Relaxed structures: Fm-3m ScSe(100) on Im-3m W(110)

5 cells of ScSe(100) on 10 of W(110), with [001] along [1-13]; the film is strained by −0.9% and −4.2% in the plane and +0.9% along its normal. The learned potential PET-MAD placed the film on the substrate, for up to three pairs of terminations. DFT then relaxed up to 6 Å on each side of the interface, with the rest of the substrate held and the rest of the film rigid, and the same atoms of each slab alone.

The interface (25 Sc, 25 Se and 60 W atoms), relaxed in r2SCAN+rVV10:
110
Lattice="0.9119 5.1584 0 -13.6782 0 0 0 0 38.4" pbc="T T F"
W -12.765 1.292 6.821
W -10.03 1.292 6.821
W -7.294 1.292 6.821
W -4.559 1.292 6.821
W -1.823 1.292 6.821
W -10.942 3.872 6.821
W -8.206 3.872 6.821
W -5.47 3.872 6.821
W -2.735 3.872 6.821
W 0.001 3.872 6.821
W -10.941 0.001 8.972
W -8.206 0.001 8.972
W -5.47 0.001 8.972
W -2.734 0.001 8.972
W 0.001 0.001 8.972
W -11.853 2.58 8.972
W -9.118 2.58 8.972
W -6.382 2.58 8.972
W -3.646 2.58 8.972
W -0.911 2.58 8.972
W -12.766 1.29 11.2
W -10.031 1.29 11.2
W -7.295 1.29 11.2
W -4.559 1.29 11.2
W -1.824 1.29 11.2
W -10.943 3.869 11.2
W -8.207 3.869 11.2
W -5.471 3.869 11.2
W -2.736 3.869 11.2
W 0 3.869 11.2
W -10.943 0.001 13.44
W -8.206 0.005 13.436
W -2.729 0.002 13.433
W -11.855 2.578 13.433
W -9.118 2.581 13.433
W -6.387 2.583 13.435
W -3.648 2.58 13.426
W -0.909 2.576 13.435
W -4.566 5.157 13.433
W 0.911 5.154 13.436
W -4.584 1.28 15.642
W -2.711 3.88 15.642
W -12.777 1.289 15.675
W -10.038 1.289 15.663
W -7.294 1.3 15.696
W -1.8 1.28 15.673
W -10.934 3.872 15.663
W -8.196 3.871 15.675
W -5.495 3.88 15.674
W -0.001 3.86 15.695
W -3.647 2.581 17.673
W -11.847 2.595 17.836
W -9.126 2.567 17.837
W -10.943 0.001 17.866
W -5.458 0.039 17.887
W -0.008 0.006 17.886
W -1.836 5.122 17.888
W -7.286 5.156 17.886
W -6.337 2.603 17.981
W -0.957 2.559 17.982
Se -9.389 1.122 20.116
Se -11.579 4.047 20.113
Sc -3.644 2.59 20.272
Se -4.1 0.01 20.428
Sc -6.797 0.47 20.506
Sc -12.149 1.46 20.49
Sc -8.819 3.709 20.491
Sc -0.493 4.705 20.505
Se -1.04 2.153 20.649
Se -6.249 3.021 20.647
Sc -9.397 1.034 22.836
Sc -11.571 4.139 22.834
Sc -4.099 0.008 23.195
Se -12.009 1.559 23.248
Se -3.645 2.588 23.221
Se -8.96 3.615 23.248
Se -6.769 0.515 23.27
Sc -0.975 2.08 23.274
Sc -6.316 3.096 23.272
Se -0.519 4.66 23.27
Se -4.101 0.01 25.993
Sc -6.745 0.526 25.993
Se -9.39 1.042 25.993
Sc -12.034 1.558 25.993
Se -1 2.074 25.993
Sc -3.645 2.589 25.993
Se -6.289 3.105 25.993
Sc -8.934 3.621 25.993
Se -11.578 4.137 25.993
Sc -0.544 4.653 25.993
Se -6.747 0.514 28.646
Se -12.036 1.546 28.646
Se -3.647 2.578 28.646
Se -8.936 3.609 28.646
Se -0.546 4.641 28.646
Sc -9.39 1.029 28.856
Sc -1 2.061 28.856
Sc -6.289 3.093 28.856
Sc -11.578 4.125 28.856
Sc -3.189 5.156 28.856
Sc -6.746 0.519 31.224
Sc -12.034 1.551 31.224
Sc -3.645 2.583 31.224
Sc -8.934 3.614 31.224
Sc -0.545 4.646 31.224
Se -4.102 0.002 31.659
Se -9.391 1.034 31.659
Se -1.002 2.066 31.659
Se -6.291 3.097 31.659
Se -11.579 4.129 31.659

The strained slab of Fm-3m ScSe(100) alone (25 Sc and 25 Se atoms), relaxed in r2SCAN+rVV10:
50
Lattice="0.9119 5.1584 0 -13.6782 0 0 0 0 25.6" pbc="T T F"
Se -4.099 0.017 6.949
Se -9.387 1.048 6.95
Se -0.998 2.08 6.95
Se -11.576 4.144 6.95
Se -6.287 3.112 6.95
Sc -6.743 0.532 7.507
Sc -12.032 1.564 7.507
Sc -3.642 2.596 7.507
Sc -8.931 3.628 7.508
Sc -0.542 4.659 7.507
Sc -4.098 0.018 9.731
Sc -9.387 1.05 9.732
Sc -0.998 2.082 9.733
Sc -6.286 3.113 9.733
Sc -11.575 4.145 9.732
Se -6.742 0.534 10.134
Se -12.031 1.566 10.134
Se -3.642 2.598 10.134
Se -8.931 3.629 10.134
Se -0.541 4.661 10.134
Se -4.097 0.026 12.81
Sc -6.742 0.541 12.81
Se -9.386 1.057 12.81
Sc -12.031 1.573 12.81
Se -0.997 2.089 12.81
Sc -3.641 2.605 12.81
Se -6.286 3.121 12.81
Sc -8.93 3.637 12.81
Se -11.575 4.152 12.81
Sc -0.541 4.668 12.81
Se -6.744 0.53 15.463
Se -12.033 1.562 15.463
Se -3.644 2.593 15.463
Se -8.932 3.625 15.463
Se -0.543 4.657 15.463
Sc -4.097 0.013 15.673
Sc -9.386 1.045 15.673
Sc -0.997 2.077 15.673
Sc -6.286 3.108 15.673
Sc -11.575 4.14 15.673
Sc -6.742 0.535 18.042
Sc -12.031 1.567 18.042
Sc -3.642 2.598 18.042
Sc -8.931 3.63 18.042
Sc -0.541 4.662 18.042
Se -4.099 0.018 18.476
Se -9.388 1.049 18.476
Se -0.998 2.081 18.476
Se -6.287 3.113 18.476
Se -11.576 4.144 18.476
